Relaxed structures from a DFT study of N on O's site in amorphous Ga-Zn oxide (Ga:Zn = 2:1)

They can include metastable forms and reference structures, such as a clean host or a free molecule. Learned potentials proposed many of the starting structures, and made any amorphous part.

A periodic cell (Ga48NO95Zn24, charge -1), relaxed in HSE06:
168
Lattice="12.7882 0 0 0 12.7882 0 0 0 12.7882" pbc="T T T"
O 12.419 1.512 0.087
O 8.486 10.557 0.111
Ga 5.652 3.456 0.189
O 8.878 6.35 0.153
Ga 2.334 7.657 0.202
O 5.957 5.324 0.321
O 7.05 2.338 0.6
O 0.972 6.427 0.58
Zn 7.104 6.98 0.613
Zn 5.106 9.08 0.56
O 11.151 11.906 0.655
O 3.741 0.709 0.77
Ga 0.027 12.719 0.953
Ga 11.872 3.109 1.092
Zn 1.986 4.689 1.202
O 4.038 7.516 1.158
O 10.907 9.044 1.228
O 1.553 9.031 1.267
Ga 4.31 11.826 1.329
O 7.98 0.05 1.393
O 5.779 10.721 1.528
Zn 9.947 0.285 1.626
Zn 12.572 8.121 1.583
Ga 7.555 11.037 1.613
Ga 9.576 5.824 1.737
O 0.761 3.39 1.846
O 10.462 2.091 1.933
O 4.939 3.303 1.917
O 10.836 4.535 1.878
Ga 7.004 1.397 2.212
Ga 3.983 1.774 2.278
O 7.463 7.835 2.338
O 8.233 4.698 2.399
Zn 9.326 8.771 2.448
Zn 6.338 4.576 2.549
O 5.414 0.604 2.716
O 2.606 5.673 2.733
Ga 9.478 3.36 2.833
O 3.22 11.475 2.765
O 0.393 12.643 2.763
Ga 3.982 6.857 2.925
Zn 2.499 9.548 2.851
O 9.978 7.036 3.06
O 8.394 10.356 3.094
O 5.505 6.012 3.429
O 0.132 7.38 3.405
O 7.931 2.309 3.495
O 10.233 12.428 3.474
O 2.734 1.917 3.58
O 3.933 8.579 3.602
Zn 0.898 2.996 3.712
Ga 1.838 12.067 3.821
Ga 6.887 7.173 3.923
Ga 1.364 6.106 4.015
Ga 11.859 0.069 4.096
O 1.3 10.313 4.132
Ga 11.31 7.356 4.267
Ga 8.912 11.543 4.398
Zn 5.543 12.425 4.395
O 12.285 1.808 4.457
O 0.409 4.676 4.642
O 7.482 12.712 4.6
O 9.838 3.651 4.697
O 10.983 9.141 4.679
O 7.751 6.022 5.105
Ga 12.634 9.955 5.122
Ga 8.187 1.521 5.171
O 2.628 6.686 5.203
Ga 4.571 9.031 5.242
O 5.183 10.792 5.285
Ga 3.114 1.652 5.404
O 6.052 7.953 5.391
O 1.964 0.152 5.458
Ga 9.345 5.274 5.47
O 12.27 11.756 5.535
O 4.86 1.09 5.616
Ga 11.033 2.467 5.573
O 10.996 6.136 5.601
O 9.817 1.12 5.935
O 9.333 11.135 6.104
O 2.606 3.133 6.26
Zn 2.987 5.064 6.297
Ga 12.482 5.097 6.387
Zn 6.301 6.269 6.515
O 0.15 8.75 6.46
Zn 10.156 9.417 6.47
O 7.389 2.397 6.64
O 3.533 8.99 6.786
O 11.769 3.413 6.908
Zn 1.809 7.493 6.915
Ga 5.54 11.143 7.042
Ga 0.791 12.7 7
Ga 5.894 1.359 7.115
O 4.822 5.193 7.128
Ga 10.355 12.338 7.221
O 8.994 5.013 7.286
N 1.274 5.572 7.322
O 11.927 0.707 7.447
O 9.271 7.995 7.446
O 6.617 12.501 7.567
O 6.216 9.642 7.806
O 1.119 11.081 7.845
O 3.911 11.638 7.797
Ga 8.385 3.407 7.943
O 11.049 10.621 7.929
Ga 2.748 10.17 8.046
O 1.944 1.011 8.108
Zn 1.997 3 8.11
Ga 12.702 9.585 8.107
Ga 7.714 8.655 8.205
O 11.559 5.811 8.296
Ga 9.892 6.402 8.291
Zn 4.903 8.262 8.255
O 6.675 7.123 8.351
O 4.811 1.702 8.539
Ga 11.733 2.297 8.518
O 1.54 8.722 8.675
Ga 3.521 0.377 8.78
O 9.815 2.556 8.763
O 3.538 7.041 8.814
O 9.356 12.523 8.805
Ga 4.29 5.372 8.873
Ga 0.434 5.324 8.957
O 7.17 3.785 9.205
O 0.299 3.434 9.305
O 11.567 8.686 9.335
Zn 7.44 11.901 9.279
O 3.112 4.045 9.376
O 8.394 9.912 9.431
Ga 10.279 10.018 9.631
Zn 7.153 5.679 9.695
O 3.763 9.661 9.688
Ga 9.227 1.214 9.888
Zn 6.048 2.381 9.94
O 9.001 6.345 9.93
Ga 2.654 8.095 10.084
O 11.91 1.329 10.156
O 7.367 0.969 10.29
O 5.348 5.503 10.401
O 0.881 6.207 10.478
O 3.675 12.514 10.494
Zn 12.619 8.021 10.706
Ga 4.547 10.912 10.832
O 6.383 10.944 10.787
Ga 3.241 3.461 11.092
O 10.97 10.929 11.065
Ga 0.144 2.457 11.174
O 1.965 2.199 11.324
O 9.447 8.844 11.414
Ga 7.66 9.646 11.425
Zn 11.231 0.028 11.468
O 4.922 2.763 11.47
Ga 9.708 7.044 11.485
O 1.444 8.751 11.464
O 3.526 7.391 11.573
O 9.621 1.079 11.658
O 11.469 6.935 11.892
Zn 2.624 0.513 11.96
Ga 12.77 5.666 12.004
Ga 4.581 5.982 12.02
O 12.265 3.942 12.13
Zn 7.824 0.992 12.242
O 6.51 8.387 12.177
O 3.239 4.698 12.462
Zn 1.808 10.319 12.515
O 3.862 10.595 12.593
O 1.252 12.07 12.587
Ga 10.37 10.217 12.697
